Relaxed structures from a DFT study of interstitial Cl in InAl7N8 (Cm)

They can include metastable forms and reference structures, such as a clean host or a free molecule. Learned potentials proposed many of the starting structures, and made any amorphous part.

A periodic cell (Al28ClIn4N32, charge -1), relaxed in r2SCAN:
65
Lattice="-5.0701 6.3149 5.4776 5.0701 6.3149 -5.4776 -5.1002 6.3149 -5.4806" pbc="T T T"
Al -0.041 11.044 -8.262
N -0.548 9.428 -7.574
Al 2.337 9.464 -7.469
Al -2.447 9.454 -7.297
Al -2.514 12.575 -7.279
N -0.601 12.595 -7.283
Al -2.605 15.749 -7.283
Cl -4.223 8.691 -5.925
N 2.126 9.438 -5.49
In -0.058 9.488 -5.489
In -5.055 12.479 -5.499
N -2.942 12.579 -5.451
Al -5.118 15.744 -5.458
In -5.095 6.328 -5.428
N -2.147 9.575 -5.409
N -3.167 15.76 -5.443
Al -2.371 7.905 -4.555
N -5.718 14.232 -4.551
N -5.929 10.918 -4.45
Al -2.29 11.102 -4.481
Al -2.54 14.177 -4.541
N -5.777 17.215 -4.509
N -0.448 7.672 -4.434
Al 2.254 7.732 -4.439
N -0.384 11.284 -4.38
N -6.098 7.833 -4.332
N -3.247 4.771 -2.793
Al -5.152 7.876 -2.757
N -3.192 7.905 -2.791
Al -5.111 10.982 -2.78
N -3.17 11.015 -2.764
Al -5.094 14.142 -2.805
N -3.218 14.134 -2.768
Al -0.077 4.71 -2.749
N 1.891 4.693 -2.705
Al -0.024 7.835 -2.658
N 1.841 7.829 -2.59
Al 0.029 11.085 -2.634
N -0.906 3.197 -2.018
N -0.741 6.271 -1.954
N -5.788 9.441 -1.966
Al -2.62 6.309 -1.878
Al -2.511 9.456 -1.873
N -5.657 12.583 -1.858
N -0.724 12.634 -1.917
N -0.596 9.459 -1.827
Al -7.566 12.613 -1.834
Al -2.605 12.594 -1.832
Al -1.021 3.067 0.01
N -3.144 6.345 -0.04
Al -5.049 6.367 0.019
In -5.053 9.44 -0.017
N -2.952 9.435 -0.037
Al -5.102 12.545 -0.015
N -3.2 12.517 -0.015
N -7.987 12.6 0.004
Al -2.488 7.87 0.899
Al -7.6 11.03 0.922
Al -2.544 10.992 0.937
Al -2.713 4.811 1.001
N -5.738 7.783 1.006
N -5.735 11.117 0.972
N -3.104 7.851 2.687
N -3.158 4.723 2.841
Al -5.109 7.903 2.779

A periodic cell (Al28ClIn4N32, charge +1), relaxed in r2SCAN:
65
Lattice="-5.0701 6.3149 5.4776 5.0701 6.3149 -5.4776 -5.1002 6.3149 -5.4806" pbc="T T T"
Al -0.008 11.003 -8.141
N -0.732 9.434 -7.436
Al -2.612 9.435 -7.292
Al -2.518 12.599 -7.326
N -0.606 12.611 -7.312
Al -2.624 15.758 -7.327
N 2.61 6.411 -5.542
In 0.005 9.401 -5.484
N 2.123 9.445 -5.48
Al -5.1 9.506 -5.475
N -3.198 9.506 -5.477
N -2.978 12.611 -5.501
Al -0.04 12.604 -5.46
N -3.194 15.714 -5.501
Al -2.543 11.046 -4.558
Al -2.544 14.179 -4.57
N -5.583 8.03 -4.455
Al -2.729 7.996 -4.46
Al 2.727 8.004 -4.483
N -5.764 10.934 -4.485
N -0.67 11.123 -4.509
N -5.758 14.283 -4.492
N -5.568 17.187 -4.453
N -0.875 7.841 -4.444
N 1.909 7.846 -2.777
Al -0.041 7.851 -2.778
Al -0.005 11.005 -2.784
N -3.203 4.688 -2.659
Al -0.04 4.722 -2.741
N 1.934 4.696 -2.712
Al -5.086 7.903 -2.674
Al -5.129 11.039 -2.733
N -3.18 11.045 -2.718
Al -5.126 14.191 -2.744
N -3.185 14.199 -2.747
N -3.208 7.906 -2.647
N -0.703 6.294 -1.989
N -5.809 9.472 -1.958
Al -7.733 12.606 -1.991
Al -2.448 12.635 -1.987
N -0.58 12.61 -2.044
N -5.836 12.624 -1.903
Al -2.497 3.123 -1.831
N -0.585 3.132 -1.828
Al -2.593 6.294 -1.825
N -0.577 9.448 -1.837
Al -2.489 9.469 -1.822
N -3.158 6.29 0.014
In 0.019 6.292 -0.031
N -2.93 9.444 0.008
Al 0.004 9.392 -0.008
In -5.071 9.473 -0.006
N -8.004 12.617 -0.025
In -0.009 12.612 -0.036
Al -6.089 12.654 -0.026
Cl -4.019 12.17 0.349
Al -2.535 4.722 0.917
Al -2.526 7.852 0.92
N -5.742 7.769 0.975
Al -7.812 10.926 0.994
N -5.955 11.067 1.047
Al -2.312 10.858 1.051
N -3.191 4.686 2.708
Al -5.07 7.897 2.697
N -3.189 7.896 2.711

A periodic cell (Al28ClIn4N32, atomic moments summing to 0.8 μB), relaxed in r2SCAN:
65
Lattice="-5.0701 6.3149 5.4776 5.0701 6.3149 -5.4776 -5.1002 6.3149 -5.4806" pbc="T T T"
Al -0.031 11.045 -8.268
N -0.559 9.432 -7.55
Al 2.369 9.452 -7.475
Al -2.443 9.452 -7.367
Al -2.516 12.575 -7.29
N -0.603 12.591 -7.297
Al -2.61 15.751 -7.29
Cl -4.115 8.9 -5.785
N 2.14 9.44 -5.494
In -0.006 9.459 -5.507
In -5.077 12.501 -5.496
N -2.959 12.571 -5.462
N -3.173 15.758 -5.452
In -5.084 6.338 -5.447
N -2.177 9.548 -5.404
Al -2.551 14.176 -4.553
Al -2.347 7.838 -4.502
Al -2.329 11.13 -4.459
N -5.736 14.246 -4.536
N -5.768 17.226 -4.512
N -0.453 7.688 -4.442
Al 2.286 7.726 -4.445
N -6.062 7.85 -4.369
N -5.937 10.939 -4.442
N -0.442 11.221 -4.417
N -3.232 4.756 -2.787
Al -5.15 7.876 -2.762
N -3.189 7.894 -2.779
Al -5.122 10.987 -2.772
N -3.178 11.007 -2.762
Al -5.092 14.14 -2.799
N -3.216 14.134 -2.771
Al -0.069 4.7 -2.744
N 1.897 4.693 -2.714
Al -0.016 7.831 -2.657
N 1.851 7.828 -2.609
Al 0.014 11.066 -2.647
N -0.862 3.157 -1.98
N -0.739 6.265 -1.958
N -5.794 9.439 -1.974
Al -2.62 6.298 -1.862
Al -2.514 9.446 -1.859
N -0.715 12.634 -1.934
N -0.6 9.451 -1.831
Al -7.573 12.613 -1.832
N -5.664 12.588 -1.849
Al -2.605 12.595 -1.833
Al -1.019 3.091 0.019
Al -5.069 6.345 0.002
N -3.164 6.337 -0.027
In -5.065 9.435 -0.023
N -2.961 9.434 -0.03
Al -0.024 9.434 0.021
Al -5.097 12.54 -0.013
N -3.196 12.523 -0.018
N -7.998 12.616 0.006
Al -2.507 7.869 0.907
Al -7.609 11.025 0.917
Al -2.538 10.997 0.925
Al -2.7 4.82 1.008
N -5.748 7.763 0.989
N -5.741 11.114 0.978
Al -5.115 7.889 2.745
N -3.129 7.86 2.711
N -3.178 4.728 2.831

A periodic cell (Al28ClIn4N32, atomic moments summing to 0.8 μB), relaxed in r2SCAN:
65
Lattice="-5.0701 6.3149 5.4776 5.0701 6.3149 -5.4776 -5.1002 6.3149 -5.4806" pbc="T T T"
Al -0.028 10.989 -8.129
N -0.732 9.412 -7.427
Al -2.613 9.452 -7.322
Al -2.526 12.604 -7.333
N -0.618 12.603 -7.309
Al -2.613 15.754 -7.321
In 0.005 9.349 -5.477
N 2.136 9.399 -5.473
N -3.215 9.525 -5.509
N -2.974 12.604 -5.502
Al -0.035 12.604 -5.465
N -3.216 15.681 -5.509
Al -1.056 6.289 -5.433
Cl 0.962 6.292 -4.903
Al -2.532 11.035 -4.573
Al -2.532 14.173 -4.572
Al 2.755 7.904 -4.526
Al -2.818 8.006 -4.461
N -5.765 10.938 -4.486
N -0.656 11.105 -4.534
N -5.767 14.268 -4.486
N -0.995 7.896 -4.4
N -5.523 8.042 -4.442
N -5.521 17.161 -4.442
Al -0.049 4.727 -2.784
N 1.937 4.71 -2.758
Al -0.048 7.85 -2.783
N 1.938 7.868 -2.757
Al 0.012 10.987 -2.807
Al -5.098 7.903 -2.652
Al -5.128 11.038 -2.731
N -3.176 11.034 -2.741
Al -5.128 14.167 -2.732
N -3.176 14.173 -2.739
N -3.228 4.677 -2.617
N -3.229 7.9 -2.618
N -0.529 12.603 -2.122
N -0.705 6.289 -1.99
Al -7.726 12.603 -1.991
Al -2.413 12.603 -1.969
N -5.803 9.479 -1.948
N -5.835 12.603 -1.871
Al -2.494 3.108 -1.829
N -0.582 3.128 -1.836
Al -2.597 6.289 -1.821
N -0.584 9.449 -1.838
Al -2.495 9.469 -1.829
N -2.148 12.599 -0.114
In 0.015 12.601 -0.073
Al -0.008 3.198 -0.005
N -3.155 6.288 0.022
In 0.022 6.288 -0.036
Al -0.009 9.376 -0.007
In -5.066 9.545 0.003
N -2.936 9.491 0.005
N -8.026 12.605 -0.027
Al -2.533 4.699 0.915
N -5.726 7.787 0.944
Al -2.534 7.878 0.915
Al -7.89 10.886 1.016
Al -2.314 10.984 0.952
N -6.066 11 1.077
N -3.179 4.676 2.704
Al -5.058 7.905 2.671
N -3.179 7.9 2.705

A periodic cell (Al56ClIn8N64, charge -1), relaxed in r2SCAN:
129
Lattice="-10.1702 -6.3149 -0.003 10.1702 -6.3149 0.003 0.0301 -6.3149 10.9582" pbc="T T T"
In 0.01 -12.62 0
Al -0.031 -9.469 0.038
N 1.931 -9.47 0.045
In 5.097 -9.479 0.032
N -8.046 -6.313 0.008
Al -5.098 -6.311 0.044
N -3.164 -6.314 0.023
In 0.024 -6.316 0.012
N 2.13 -6.303 0.019
Al 5.078 -6.304 0.041
N 7.017 -6.313 0.032
N -2.964 -3.151 0.012
Al -0.022 -3.144 0.047
N 1.934 -3.145 0.041
Al -2.555 -11.046 0.948
Al -2.557 -7.893 0.942
Al -2.511 -4.736 0.94
Al 2.555 -11.058 0.96
N -0.683 -10.932 1
N -0.686 -8.005 0.998
Al -7.602 -7.884 0.957
Al 2.555 -7.877 0.952
Al 7.633 -7.896 0.977
N -5.729 -7.777 1.019
N 4.43 -7.759 0.997
N -5.742 -4.861 1.029
N 4.441 -4.84 1.021
Al 2.565 -4.728 0.962
N -0.635 -4.625 0.994
N -0.657 -1.671 1.01
Al -0.064 -11.057 2.738
N 1.827 -11.071 2.732
Al -10.123 -7.894 2.732
Al -0.069 -7.878 2.735
N 1.815 -7.847 2.72
N -3.121 -4.747 2.708
Al 0.041 -4.724 2.731
N -3.177 -11.076 2.768
Al 5.074 -11.021 2.801
N -8.22 -7.889 2.752
Al -5.097 -7.86 2.772
N -3.178 -7.88 2.758
Al 5.039 -7.886 2.752
N 6.983 -7.905 2.793
Al 5.074 -4.752 2.771
N 1.95 -4.725 2.758
N -0.535 -3.152 3.424
N -0.711 -9.469 3.51
Al 2.391 -9.451 3.497
N 4.202 -9.403 3.466
N -5.785 -6.302 3.549
N 4.386 -6.316 3.54
Al -2.498 -6.302 3.649
Al 2.496 -6.311 3.648
Al -2.503 -12.653 3.668
N -0.589 -12.636 3.661
Al 2.505 -12.619 3.65
Al -7.587 -9.466 3.664
N -5.653 -9.468 3.67
Al -2.615 -9.472 3.653
Al 7.758 -9.456 3.685
N -0.577 -6.301 3.659
Cl 5.986 -10.259 5.025
In -0.011 -15.743 5.505
N 1.918 -12.651 5.472
N -2.922 -12.624 5.51
Al 0.013 -12.597 5.498
In 5.094 -12.625 5.54
N -8.029 -9.473 5.492
Al -5.105 -9.489 5.524
N -3.137 -9.473 5.508
In -0.005 -9.455 5.462
N 2.159 -9.476 5.48
Al 4.111 -9.532 5.5
In 5.134 -6.394 5.496
N -2.908 -6.344 5.498
Al 0.004 -6.317 5.503
N 1.938 -6.306 5.485
N 8.021 -9.344 5.568
Al 2.542 -14.22 6.446
Al -7.612 -11.043 6.432
Al -2.52 -11.038 6.439
Al 7.807 -11.015 6.425
Al -2.508 -7.893 6.438
Al -2.297 -14.133 6.49
Al 2.354 -11.172 6.535
N -0.623 -11.128 6.497
N -5.718 -10.98 6.485
N -5.74 -8.035 6.514
N 4.304 -8.001 6.527
N -0.614 -7.791 6.503
Al 2.449 -7.8 6.499
N -0.486 -4.921 6.546
N -0.428 -13.941 6.601
N 4.145 -11.078 6.644
N -3.156 -14.214 8.223
Al -5.071 -11.046 8.232
N -3.151 -11.029 8.248
Al 5.063 -11.033 8.229
N 7 -11.017 8.204
N -3.158 -7.904 8.243
Al 5.093 -7.934 8.213
Al 0.081 -14.157 8.303
N 1.985 -14.185 8.294
Al 5.093 -14.23 8.251
Al -10.11 -11.073 8.258
N -8.198 -11.067 8.271
Al -0.061 -11.065 8.282
N 1.822 -11.075 8.335
Al -0.026 -7.862 8.266
N 1.88 -7.864 8.29
N -0.719 -12.628 9.048
N -5.745 -9.486 9.021
N 4.376 -9.47 9.012
N -0.707 -6.297 9.022
Al -2.468 -15.781 9.102
N -0.535 -15.78 9.147
N -5.624 -12.648 9.144
Al -2.596 -12.634 9.145
Al 7.576 -12.609 9.124
Al -2.494 -9.458 9.145
Al 2.484 -9.473 9.15
Al 2.544 -15.789 9.159
Al -7.539 -12.627 9.15
Al 2.633 -12.619 9.162
N 4.548 -12.628 9.17
N -0.583 -9.453 9.162
N -2.941 -15.788 10.942
In -5.046 -15.78 10.951

A periodic cell (Al56ClIn8N64, charge +1), relaxed in r2SCAN:
129
Lattice="-10.1702 -6.3149 -0.003 10.1702 -6.3149 0.003 0.0301 -6.3149 10.9582" pbc="T T T"
In -5.068 -9.471 0.007
N -2.958 -9.474 0.014
Al -0.019 -9.468 0.048
N 1.925 -9.468 0.036
In 5.09 -9.467 0.001
Al -5.109 -6.311 0.038
N -3.153 -6.312 0.033
In 0.005 -6.311 0.013
N 2.115 -6.314 0.024
N 7.017 -6.311 0.04
Al -0.022 -3.155 0.048
N 1.923 -3.16 0.047
N -2.97 -3.146 0.009
Al 5.062 -6.313 0.05
Al -2.532 -7.899 0.945
Al -2.541 -4.719 0.941
Al -2.517 -11.048 0.957
Al 2.538 -11.049 0.955
N -0.644 -10.935 1.024
N -0.655 -8.005 1.029
Al -7.632 -7.886 0.951
Al 2.546 -7.894 0.961
Al 7.65 -7.889 0.958
N -5.758 -7.778 1.001
N 4.425 -7.783 1.022
N -5.759 -4.844 1.001
N 4.428 -4.842 1.021
Al 2.548 -4.728 0.955
N -0.666 -4.616 1.017
N -0.646 -1.684 1.018
Al -5.034 -11.045 2.736
Al 5.041 -11.042 2.739
Al -5.127 -7.89 2.736
N -3.223 -7.904 2.734
Al 5.131 -7.884 2.74
N -3.229 -4.709 2.731
N -3.136 -11.053 2.76
Al 0.001 -11.02 2.767
N 1.918 -11.017 2.773
N -8.255 -7.907 2.766
Al -0.025 -7.877 2.777
N 1.911 -7.871 2.794
N 7.03 -7.875 2.761
Al 10.168 -7.906 2.766
Al -0.031 -4.723 2.761
N 1.901 -4.725 2.766
N -0.687 -9.449 3.548
N -5.782 -6.309 3.513
Al -2.638 -6.303 3.503
Al 2.66 -6.282 3.522
N 4.513 -6.305 3.479
N -0.695 -3.158 3.536
Al -2.578 -9.466 3.647
Al 7.587 -9.462 3.647
N -0.749 -6.29 3.599
Al -2.473 -12.623 3.655
N -0.551 -12.621 3.67
Al 2.486 -12.623 3.652
Al -7.581 -9.473 3.652
N -5.663 -9.477 3.658
Al 2.596 -9.457 3.667
N 4.51 -9.453 3.666
N 2.608 -6.186 5.43
In -5.043 -12.632 5.48
N -2.927 -12.627 5.487
Al 0.001 -12.633 5.52
N 1.962 -12.631 5.509
In 5.082 -12.628 5.468
N -8.023 -9.458 5.494
Al -5.071 -9.467 5.49
N -3.158 -9.496 5.482
In 0.029 -9.462 5.506
N 2.168 -9.5 5.512
Al 5.103 -9.477 5.496
N 7.012 -9.437 5.485
N -2.919 -6.303 5.472
Al -0.996 -6.273 5.48
In 0.029 -3.191 5.493
Cl 1.074 -6.779 5.831
Al -2.503 -14.191 6.438
Al 2.567 -14.194 6.443
Al -2.511 -11.062 6.44
N -0.622 -14.106 6.492
N -0.628 -11.165 6.502
Al 2.579 -11.079 6.45
Al -7.435 -10.917 6.49
N -5.596 -10.901 6.519
N 4.475 -10.94 6.503
Al 7.498 -10.926 6.515
N -5.705 -8.004 6.492
Al -2.69 -7.991 6.501
N 4.583 -8.042 6.535
N -0.829 -4.768 6.539
Al 2.764 -8.069 6.562
N -0.852 -7.855 6.555
Al 0.015 -14.197 8.239
N 1.934 -14.197 8.248
N -8.247 -11.08 8.203
Al 0.017 -11.072 8.246
Al -0.016 -7.889 8.249
Al -0.015 -4.76 8.217
Al -5.013 -14.235 8.28
N -3.115 -14.228 8.262
Al 5.048 -14.232 8.271
N 1.937 -11.074 8.255
Al -5.025 -11.03 8.265
N -3.124 -11.033 8.261
Al 5.061 -11.036 8.276
N 6.959 -11.023 8.302
N -3.222 -7.92 8.295
N 1.944 -7.911 8.275
N -0.669 -12.635 9.011
N -5.798 -9.491 9.01
N 4.388 -9.466 9.022
N -0.701 -6.319 8.995
Al 2.489 -15.796 9.146
Al -7.546 -12.638 9.131
N -5.622 -12.631 9.141
Al -2.549 -12.629 9.147
Al 7.573 -12.631 9.15
Al -2.455 -15.786 9.157
N -0.538 -15.796 9.154
Al 2.596 -12.637 9.154
N 4.507 -12.633 9.164
Al -2.468 -9.475 9.153
N -0.55 -9.476 9.158
Al 2.506 -9.491 9.178
In -10.134 -12.623 10.949
N -8.026 -12.623 10.954

A periodic cell (Al56ClIn8N64, atomic moments summing to 0.8 μB), relaxed in r2SCAN:
129
Lattice="-10.1702 -6.3149 -0.003 10.1702 -6.3149 0.003 0.0301 -6.3149 10.9582" pbc="T T T"
Al -0.032 -9.471 0.038
N 1.928 -9.471 0.037
In 5.091 -9.474 0.02
In -10.164 -6.312 -0.002
N -8.052 -6.316 0.01
Al -5.104 -6.313 0.042
N -3.165 -6.313 0.028
In 0.013 -6.317 0.001
N 2.121 -6.307 0.015
Al 5.069 -6.31 0.044
N 7.01 -6.315 0.035
N -2.97 -3.153 0.015
Al -0.025 -3.151 0.046
N 1.93 -3.15 0.043
Al -2.555 -11.048 0.949
Al -2.556 -7.893 0.946
Al 2.547 -7.88 0.949
Al -2.525 -4.736 0.947
Al 2.547 -11.059 0.953
N -0.683 -10.936 1
N -0.685 -8.005 0.998
Al -7.603 -7.887 0.956
Al 7.629 -7.893 0.969
N -5.73 -7.776 1.024
N 4.424 -7.768 1.009
N -5.747 -4.857 1.018
N 4.439 -4.844 1.022
Al 2.565 -4.733 0.958
N -0.646 -4.628 1.003
N -0.66 -1.68 1.016
Al -0.061 -11.057 2.737
N 1.833 -11.074 2.732
Al -10.118 -7.893 2.731
Al -0.063 -7.882 2.735
N 1.826 -7.858 2.725
N -3.142 -4.73 2.738
Al 0.049 -4.732 2.729
N -3.174 -11.076 2.769
Al 5.063 -11.026 2.774
N -8.216 -7.893 2.757
Al -5.09 -7.856 2.773
N -3.172 -7.87 2.765
Al 5.039 -7.898 2.761
N 6.986 -7.907 2.792
Al 5.079 -4.756 2.769
N 1.952 -4.725 2.759
N -0.537 -3.156 3.45
N -0.707 -9.471 3.511
Al 2.398 -9.461 3.502
N 4.23 -9.439 3.516
N 4.389 -6.323 3.539
Al 7.764 -9.457 3.621
N -5.772 -6.287 3.554
Al 2.5 -6.315 3.645
Al -2.504 -12.649 3.663
N -0.59 -12.642 3.659
Al 2.508 -12.62 3.652
Al -7.562 -9.468 3.652
N -5.639 -9.467 3.667
Al -2.61 -9.47 3.651
Al -2.495 -6.297 3.654
N -0.577 -6.299 3.66
Cl 6.075 -10.041 5.182
N 1.912 -12.661 5.476
N -2.935 -12.633 5.509
Al 0.008 -12.619 5.489
In 5.113 -12.592 5.534
In -10.112 -9.462 5.483
N -7.998 -9.473 5.487
Al -5.092 -9.479 5.519
N -3.129 -9.47 5.508
In -0.016 -9.469 5.467
N 2.147 -9.475 5.482
Al 4.085 -9.508 5.512
In 5.116 -6.387 5.498
N -2.909 -6.317 5.505
Al 0.014 -6.321 5.497
N 1.938 -6.297 5.484
N 8.003 -9.362 5.575
Al 2.573 -14.216 6.442
Al -7.591 -11.045 6.436
Al -2.528 -11.039 6.44
Al -2.511 -7.892 6.439
Al -2.331 -14.1 6.516
N -0.63 -11.156 6.496
Al 2.356 -11.173 6.529
Al 7.831 -11.073 6.478
N -5.705 -10.968 6.484
N -5.716 -8.012 6.499
N 4.275 -7.978 6.54
N -0.616 -7.786 6.499
Al 2.426 -7.792 6.507
N -0.478 -4.905 6.537
N -0.468 -14.016 6.557
N 4.159 -11.06 6.615
N -3.169 -14.222 8.223
Al 5.097 -14.224 8.244
Al -5.073 -11.042 8.234
N -3.154 -11.032 8.248
Al 5.056 -11.033 8.229
N 7.001 -11.023 8.213
N -3.155 -7.904 8.244
Al 5.072 -7.928 8.219
Al 0.073 -14.178 8.286
N 1.975 -14.188 8.275
Al -10.102 -11.077 8.267
N -8.196 -11.069 8.265
Al -0.06 -11.071 8.278
N 1.827 -11.079 8.325
Al -0.032 -7.867 8.267
N 1.87 -7.865 8.297
N -0.722 -12.645 9.025
N -5.749 -9.479 9.011
N 4.371 -9.473 9.01
N -0.71 -6.298 9.017
Al -2.471 -15.786 9.116
N -0.54 -15.786 9.143
N -5.628 -12.643 9.147
Al -2.603 -12.634 9.148
Al 7.574 -12.616 9.138
Al -2.496 -9.463 9.146
Al 2.542 -15.788 9.153
Al -7.544 -12.629 9.154
Al 2.626 -12.625 9.159
N 4.542 -12.628 9.165
N -0.587 -9.462 9.161
Al 2.478 -9.475 9.151
N -2.946 -15.786 10.949
In -5.053 -15.782 10.954

A periodic cell (Al28ClIn4N32, charge -1), relaxed in r2SCAN:
65
Lattice="-5.0701 6.3149 5.4776 5.0701 6.3149 -5.4776 -5.1002 6.3149 -5.4806" pbc="T T T"
Al -0.066 11.017 -8.229
N -0.736 9.471 -7.399
N -0.596 12.628 -7.274
Al -2.505 12.656 -7.261
Al -2.622 9.471 -7.24
N 1.858 6.406 -5.466
In 0.025 9.471 -5.461
N -2.938 6.254 -5.421
Al -0.03 6.388 -5.437
Al -5.111 9.471 -5.412
N -3.163 9.472 -5.394
N 2.128 9.471 -5.441
Al -0.032 12.556 -5.437
N -2.939 12.69 -5.42
In -5.071 12.755 -5.428
In -5.07 18.816 -5.426
Cl -4.219 15.778 -4.581
Al -2.544 7.871 -4.51
Al 2.567 7.894 -4.521
N -5.728 7.955 -4.512
N -5.728 10.986 -4.512
Al -2.544 11.072 -4.511
Al -2.327 14.235 -4.51
N -0.678 7.816 -4.429
N -0.678 11.127 -4.429
N -6.152 14.138 -4.342
N -6.143 17.427 -4.343
Al -5.06 7.848 -2.781
Al -5.059 11.093 -2.781
Al -5.136 14.242 -2.755
N -3.125 4.742 -2.69
N -3.177 7.855 -2.723
Al -0.028 7.911 -2.675
N 1.92 7.902 -2.697
Al -0.027 11.033 -2.675
N -3.176 11.087 -2.724
N -3.122 14.2 -2.685
Al -0.019 4.777 -2.593
N 1.848 4.767 -2.548
N -5.577 9.47 -2.169
N -0.71 6.36 -1.891
Al -7.464 9.472 -1.89
Al -2.638 9.471 -1.923
N -0.709 12.583 -1.891
Al -2.497 3.157 -1.795
N -0.595 3.157 -1.772
Al -2.589 6.306 -1.789
N -0.73 9.472 -1.79
Al -7.573 12.603 -1.784
N -5.663 12.63 -1.796
Al -2.588 12.635 -1.787
N -7.189 9.474 -0.09
In -5.113 9.474 -0.076
N -3.215 6.22 0.009
N -2.964 9.472 0.022
Al -1.053 9.469 0.138
Al -2.504 4.734 0.956
Al -7.395 11.025 0.967
N -5.475 7.702 1.097
Al -2.872 7.751 1.065
N -5.475 11.244 1.098
Al -2.864 11.191 1.065
N -3.149 4.727 2.78
Al -5.091 7.852 2.884
N -3.224 7.861 2.932

A periodic cell (Al56ClIn8N64, charge -1), relaxed in r2SCAN:
129
Lattice="-10.1702 -6.3149 -0.003 10.1702 -6.3149 0.003 0.0301 -6.3149 10.9582" pbc="T T T"
Al -0.023 -9.472 0.034
N 1.95 -9.472 0.025
N -8.033 -6.352 0.013
Al -5.113 -6.333 0.001
N 2.137 -6.278 0.016
Al 5.058 -6.297 0.005
In 0.014 -6.247 0.032
N -2.971 -3.158 -0.001
In 0.015 -0.066 0.031
Al -1.019 -3.158 0.109
Al -2.535 -11.04 0.939
Al -7.441 -7.93 0.927
Al -2.534 -7.905 0.938
Al 2.73 -4.7 0.93
Cl 0.901 -3.159 0.874
Al 2.543 -11.073 0.952
N -0.639 -10.949 1
N -0.639 -7.996 1
Al 2.542 -7.872 0.953
N 4.443 -7.781 1.005
Al 7.387 -7.754 1.024
Al -2.785 -4.876 1.021
N -5.727 -4.848 1.001
N -5.579 -7.71 1.074
N 4.591 -4.919 1.077
N -0.999 -4.807 1.111
N -0.997 -1.508 1.111
Al -0.003 -11.043 2.749
Al -0.003 -7.901 2.749
Al -0.022 -4.704 2.72
Al -0.022 -1.611 2.72
Al -5.034 -11.081 2.783
N -3.12 -11.073 2.779
Al 5.011 -11.076 2.79
N 1.919 -11.039 2.762
N -8.222 -7.889 2.782
Al -5.034 -7.864 2.783
N -3.119 -7.872 2.779
N 1.918 -7.907 2.762
Al 5.011 -7.869 2.79
N 6.895 -7.864 2.834
N -3.276 -4.766 2.831
N 1.948 -4.742 2.786
N -0.672 -9.472 3.529
N -5.804 -6.326 3.542
N 4.366 -6.304 3.545
N -0.745 -3.157 3.52
Al -2.462 -12.634 3.659
N -0.547 -12.632 3.682
Al 2.49 -12.64 3.668
Al -7.55 -9.473 3.652
N -5.617 -9.472 3.672
Al -2.556 -9.472 3.654
Al 2.571 -9.472 3.657
N 4.473 -9.473 3.669
Al 7.54 -9.472 3.655
Al -2.462 -6.31 3.659
N -0.548 -6.312 3.683
Al 2.489 -6.306 3.669
In -5.033 -12.615 5.461
N -2.924 -12.628 5.484
Al 0.011 -12.626 5.524
N 1.949 -12.622 5.52
N -8.026 -9.473 5.489
Al -5.081 -9.472 5.512
N -3.12 -9.472 5.508
In 0.033 -9.473 5.49
N 2.142 -9.473 5.489
Al 5.08 -9.472 5.514
N 7.037 -9.472 5.511
In -5.033 -6.331 5.462
N -2.924 -6.317 5.484
Al 0.011 -6.319 5.524
N 1.949 -6.323 5.52
In 0.035 -3.158 5.451
Al -2.482 -14.208 6.417
Al 2.563 -14.204 6.432
Al -7.607 -11.055 6.429
Al -2.5 -11.058 6.423
Al 2.579 -11.052 6.431
Al 7.688 -11.052 6.42
Al -2.501 -7.887 6.423
Al 2.579 -7.893 6.431
N -0.61 -14.099 6.492
N -0.627 -11.162 6.519
N 4.456 -10.964 6.451
N -5.73 -10.936 6.477
N -5.73 -8.009 6.478
N 4.456 -7.981 6.451
N -0.627 -7.783 6.519
N -0.611 -4.846 6.492
Al -4.985 -14.198 8.163
N -3.085 -14.197 8.211
Al 0.02 -14.182 8.243
N 1.937 -14.179 8.249
Al 5.065 -14.206 8.216
N -8.233 -11.081 8.246
Al -5.106 -11.054 8.213
N -3.199 -11.057 8.209
Al 5.185 -11.062 8.166
N 7.085 -11.063 8.214
N 1.945 -11.032 8.239
N -3.199 -7.888 8.209
N 1.945 -7.913 8.239
Al 0.02 -4.763 8.243
Al 0.02 -11.033 8.273
Al 0.02 -7.912 8.273
N 4.64 -9.472 8.794
N -0.663 -12.612 9.018
N -5.772 -9.472 8.977
Al -2.597 -9.473 9.016
Al 2.759 -9.472 9.05
N -0.663 -6.333 9.018
Al -2.465 -15.787 9.115
N -0.533 -15.787 9.136
Al 2.495 -15.787 9.125
Al -7.564 -12.666 9.129
N -5.647 -12.644 9.112
Al -2.552 -12.623 9.121
Al 2.607 -12.594 9.133
N 4.523 -12.616 9.116
Al 7.618 -12.637 9.124
N -0.708 -9.473 9.145
N 3 -9.472 10.831
N -2.904 -15.788 10.942
In 5.066 -15.787 10.936
N -3.18 -12.676 10.925
N 6.99 -12.585 10.928
In 5.118 -9.472 10.904
